Relaxed point defects in Y2AlCo2 (Immm)

Each is one defect in a periodic cell, named by the atoms that it adds and removes. Nearby atoms may have rearranged, and its site needn't be the most stable one. Unless it was free, the lattice is the bulk crystal's, which may come from another functional.

One Y vacancy (Al12Co24Y23, net moment 26.2 μB), relaxed in r2SCAN:
59
Lattice="0 -5.0974 8.7863 0 0 17.5726 -12.8066 0 0" pbc="T T T"
Al -6.403 0 0.049
Y -8.431 0 2.674
Y -4.376 0 2.674
Al 0 -2.508 4.375
Co -6.403 -1.195 4.401
Co -10.61 -1.219 4.471
Co -2.196 -1.219 4.471
Y 0 0 5.983
Y -8.533 0 6.123
Y -4.274 0 6.123
Y -6.403 -2.574 7.081
Y -10.68 -2.483 7.067
Y -2.127 -2.483 7.067
Co 0 -3.766 8.63
Al -6.403 0 8.745
Co -8.547 -3.733 8.813
Co -4.259 -3.733 8.813
Co 0 -1.368 8.792
Co -8.547 -1.338 8.8
Co -4.259 -1.338 8.8
Al -10.703 0 8.884
Al -2.104 0 8.884
Y -6.403 -2.465 10.522
Y -10.846 -2.791 10.561
Y -1.96 -2.791 10.561
Y -8.691 0 11.428
Y -4.115 0 11.428
Y 0 0 11.437
Co -6.403 -3.902 13.187
Al 0 -2.59 13.161
Al -8.526 -2.54 13.175
Al -4.281 -2.54 13.175
Co -10.677 -1.208 13.172
Co -6.403 -1.193 13.169
Co -2.13 -1.208 13.172
Co -10.61 -3.879 13.257
Co -2.196 -3.879 13.257
Y -8.549 0 14.883
Y -4.257 0 14.883
Y 0 0 14.886
Y -10.68 -2.614 15.854
Y -2.127 -2.614 15.854
Y -6.403 -2.524 15.868
Co 0 -1.332 17.416
Al -10.644 0 17.41
Al -2.162 0 17.41
Co -8.547 -3.759 17.586
Co -4.259 -3.759 17.586
Co 0 -3.729 17.578
Co -8.547 -1.365 17.6
Co -4.259 -1.365 17.6
Y -6.403 -2.632 19.309
Y -10.846 -2.306 19.347
Y -1.96 -2.306 19.347
Co -10.677 -3.89 21.958
Co -6.403 -3.904 21.956
Co -2.13 -3.89 21.958
Al -8.526 -2.558 21.961
Al -4.281 -2.558 21.961
